Relaxed structures: Co(0001) on HfO2(001) (baddeleyite structure)

The metal film is strained to fit the substrate, and the learned potential PET-MAD placed it. DFT then relaxed the substrate's upper half and the film's two nearest planes, with the rest of the film rigid.

The substrate's slab alone (24 Hf and 48 O atoms), relaxed in r2SCAN+rVV10:
72
Lattice="5.0923 5.1839 0 -10.1846 5.1839 0 0 0 28.3565" pbc="T T F"
O 1.488 1.514 5.5
O -3.605 6.698 5.5
O 1.488 6.698 5.5
O -6.39 4.166 5.854
O -1.298 4.166 5.854
O 3.795 4.166 5.854
Hf -9.917 5.423 6.414
Hf -4.824 5.423 6.414
Hf 0.268 5.422 6.414
Hf -2.47 2.763 6.657
Hf 2.623 2.762 6.657
Hf -2.47 7.946 6.657
O -0.964 1.546 7.155
O -6.056 6.729 7.155
O -0.964 6.729 7.155
O -4.054 3.871 7.583
O 1.039 3.871 7.583
O -4.054 9.055 7.583
O -8.776 6.386 8.057
O -3.684 6.386 8.057
O 1.408 6.386 8.057
O -6.828 3.508 8.587
O -1.736 3.508 8.587
O 3.356 3.508 8.587
Hf -0.063 2.372 8.974
Hf -5.155 7.555 8.974
Hf -0.063 7.555 8.974
Hf -8.012 4.947 9.362
Hf -2.92 4.947 9.362
Hf 2.172 4.947 9.362
O -1.264 0.927 9.732
O -6.357 6.111 9.732
O -1.264 6.111 9.732
O -4.505 3.844 10.377
O 0.587 3.844 10.377
O -4.505 9.028 10.377
O 1.056 1.32 10.68
O -4.036 6.504 10.68
O 1.056 6.504 10.68
O -7.24 4.243 11.218
O -2.148 4.243 11.218
O 2.944 4.243 11.218
Hf -5.603 5.419 11.625
Hf -0.511 5.419 11.625
Hf 4.582 5.419 11.625
Hf -3.358 2.82 12.007
Hf 1.735 2.82 12.007
Hf -3.358 8.004 12.007
O -1.695 1.668 12.402
O -6.787 6.852 12.402
O -1.695 6.852 12.402
O -4.825 3.987 12.916
O 0.267 3.987 12.916
O -4.826 9.171 12.916
O 0.622 1.32 13.426
O -4.47 6.504 13.426
O 0.622 6.504 13.426
O -2.45 3.656 13.817
O 2.643 3.656 13.817
O -2.45 8.84 13.817
Hf -0.957 2.424 14.332
Hf -6.05 7.608 14.332
Hf -0.957 7.608 14.332
Hf -8.781 4.953 14.572
Hf -3.688 4.953 14.572
Hf 1.404 4.953 14.572
O -7.223 6.213 15.142
O -2.131 6.213 15.142
O 2.962 6.213 15.142
O -4.911 3.678 15.48
O 0.181 3.678 15.48
O -4.911 8.862 15.48

The strained film alone (60 Co atoms), relaxed in r2SCAN+rVV10:
60
Lattice="5.0923 5.1839 0 -10.1846 5.1839 0 0 0 28.3565" pbc="T T F"
Co -0.282 1.825 17.747
Co -2.659 2.516 17.747
Co -5.035 3.207 17.747
Co 1.415 3.553 17.747
Co -7.412 3.898 17.747
Co -0.961 4.244 17.747
Co -3.338 4.935 17.747
Co 3.113 5.281 17.747
Co -5.714 5.626 17.747
Co 0.736 5.972 17.747
Co -8.091 6.318 17.747
Co -1.64 6.663 17.747
Co -4.017 7.354 17.747
Co -6.393 8.046 17.747
Co -4.696 9.774 17.747
Co -0.586 0.431 19.67
Co 1.111 2.159 19.67
Co -1.265 2.851 19.67
Co -3.642 3.542 19.67
Co 2.809 3.887 19.67
Co -6.018 4.233 19.67
Co 0.432 4.578 19.67
Co -8.394 4.924 19.67
Co -1.944 5.27 19.67
Co -4.321 5.961 19.67
Co 2.13 6.306 19.67
Co -6.697 6.652 19.67
Co -0.247 6.998 19.67
Co -2.623 7.689 19.67
Co -5 8.38 19.67
Co -0.287 1.824 21.71
Co -2.663 2.516 21.71
Co -5.039 3.207 21.71
Co 1.411 3.552 21.71
Co -7.416 3.898 21.71
Co -0.966 4.244 21.71
Co -3.342 4.935 21.71
Co 3.108 5.28 21.71
Co -5.718 5.626 21.71
Co 0.732 5.971 21.71
Co -8.095 6.317 21.71
Co -1.645 6.663 21.71
Co -4.021 7.354 21.71
Co -6.397 8.045 21.71
Co -4.7 9.773 21.71
Co -0.626 0.442 23.713
Co 1.071 2.17 23.713
Co -1.305 2.861 23.713
Co -3.681 3.552 23.713
Co 2.769 3.898 23.713
Co -6.058 4.244 23.713
Co 0.392 4.589 23.713
Co -8.434 4.935 23.713
Co -1.984 5.28 23.713
Co -4.36 5.972 23.713
Co 2.09 6.317 23.713
Co -6.737 6.663 23.713
Co -0.287 7.008 23.713
Co -2.663 7.699 23.713
Co -5.039 8.391 23.713
